Relaxed crystal structures

Cs3IO4 (Imm2), relaxed in r2SCAN+rVV10:
{"group": "Imm2", "cell": {"a": 6.383, "b": 9.72, "c": 6.181}, "sites": [["Cs", "2a", 0, 0, 0], ["Cs", "4d", 0, 0.2509, 0.4765], ["I", "2b", 0, 0.5, 0.9695], ["O", "4c", 0.2726, 0, 0.6529], ["O", "4d", 0, 0.3, 0.9635]]}

CsIO3 (R3m), relaxed in r2SCAN+rVV10:
{"group": "R3m", "cell": {"a": 6.547, "c": 7.968}, "sites": [["Cs", "3a", 0, 0, 0.52], ["I", "3a", 0, 0, 0.0027], ["O", "9b", 0.1414, 0.8586, 0.8958]]}

CsIOCl2 (Pba2), relaxed in r2SCAN+rVV10:
{"group": "Pba2", "cell": {"a": 7.131, "b": 9.457, "c": 4.431}, "sites": [["Cs", "2b", 0, 0.5, 0.46], ["I", "2a", 0, 0, -0.0133], ["O", "2a", 0, 0, 0.4038], ["Cl", "4c", 0.208, 0.2216, 0.9533]]}

CsIO2 (Amm2), relaxed in r2SCAN+rVV10:
{"group": "Amm2", "cell": {"a": 4.392, "b": 6.555, "c": 6.534}, "sites": [["Cs", "2b", 0.5, 0, 0.48], ["I", "2a", 0, 0, -0.0077], ["O", "4d", 0, 0.2193, 0.1782]]}

Cs3IO2(IO3)2 (Cm), relaxed in r2SCAN+rVV10:
{"group": "Cm", "cell": {"a": 19.475, "b": 6.522, "c": 4.587, "beta": 90.22}, "sites": [["Cs", "2a", 0.162, 0, 0.485], ["Cs", "2a", 0.4988, 0, 0.4872], ["Cs", "2a", 0.8292, 0, 0.486], ["I", "2a", 0.002, 0, 0.9852], ["I", "2a", 0.3351, 0, 0.0039], ["I", "2a", 0.6688, 0, 0.0064], ["O", "4b", 0.0637, 0.2214, 0.9784], ["O", "4b", 0.3947, 0.2127, 0.9698], ["O", "4b", 0.7287, 0.2122, 0.9689], ["O", "2a", 0.324, 0, 0.3969], ["O", "2a", 0.6596, 0, 0.4004]]}

Cs3IO(IO3)2 (P1), relaxed in r2SCAN+rVV10:
{"group": "P1", "cell": {"a": 6.577, "b": 10.377, "c": 4.57, "alpha": 90.11, "beta": 90.08, "gamma": 109.57}, "sites": [["Cs", "1a", 0.162, 0.325, 0.485], ["Cs", "1a", 0.8142, 0.6623, 0.4822], ["Cs", "1a", 0.4187, 0.9792, 0.4845], ["I", "1a", 0.9647, 0.0219, 0.9843], ["I", "1a", 0.6464, 0.3254, 0.0076], ["I", "1a", 0.3176, 0.6602, 0.0012], ["O", "1a", 0.2687, 0.14, 0.9713], ["O", "1a", 0.9267, 0.4334, 0.9682], ["O", "1a", 0.5186, 0.4546, 0.9765], ["O", "1a", 0.641, 0.3011, 0.4021], ["O", "1a", 0.5829, 0.7886, 0.9637], ["O", "1a", 0.1543, 0.7686, 0.966], ["O", "1a", 0.309, 0.6394, 0.3972]]}

Cs3IO(IO3)2 (P1), relaxed in r2SCAN+rVV10:
{"group": "P1", "cell": {"a": 4.627, "b": 4.558, "c": 13.903, "alpha": 89.97, "beta": 90.34, "gamma": 90.21}, "sites": [["Cs", "1a", 0.485, 0.485, 0.185], ["Cs", "1a", 0.4828, 0.4833, 0.5262], ["Cs", "1a", 0.4838, 0.4834, 0.8737], ["I", "1a", 0.9991, 0.9855, 0.0586], ["I", "1a", 0.0005, 0.0027, 0.3552], ["I", "1a", 0.0015, -0.0013, 0.6961], ["O", "1a", 0.4191, 0.9837, 0.0412], ["O", "1a", 0.3892, 0.9672, 0.3422], ["O", "1a", 0.9658, 0.3978, 0.341], ["O", "1a", 0.9658, 0.9684, 0.4838], ["O", "1a", 0.391, 0.9653, 0.6824], ["O", "1a", 0.9662, 0.3946, 0.6828], ["O", "1a", 0.9703, 0.9642, 0.8247]]}

Cs4IO(IO3)3 (P1), relaxed in r2SCAN+rVV10:
{"group": "P1", "cell": {"a": 6.571, "b": 13.049, "c": 4.578, "alpha": 90.17, "beta": 90.08, "gamma": 90.88}, "sites": [["Cs", "1a", 0.998, 0.2437, 0.485], ["Cs", "1a", 0.4972, 0.488, 0.4857], ["Cs", "1a", 0.99, 0.747, 0.4812], ["Cs", "1a", 0.4349, 0.9834, 0.4842], ["I", "1a", 0.9585, 0.0161, 0.9843], ["I", "1a", 0.4821, 0.2428, 0.0076], ["I", "1a", 0.9956, 0.4977, 0.0017], ["I", "1a", 0.4954, 0.7453, 0.0006], ["O", "1a", 0.2027, 0.1051, 0.9687], ["O", "1a", 0.7055, 0.3259, 0.9692], ["O", "1a", 0.2865, 0.3387, 0.9772], ["O", "1a", 0.4902, 0.2247, 0.4014], ["O", "1a", 0.2105, 0.5851, 0.9644], ["O", "1a", 0.7872, 0.5861, 0.9663], ["O", "1a", 0.9955, 0.4807, 0.3955], ["O", "1a", 0.6982, 0.8407, 0.9656], ["O", "1a", 0.2794, 0.8284, 0.9662], ["O", "1a", 0.4965, 0.7287, 0.3954]]}
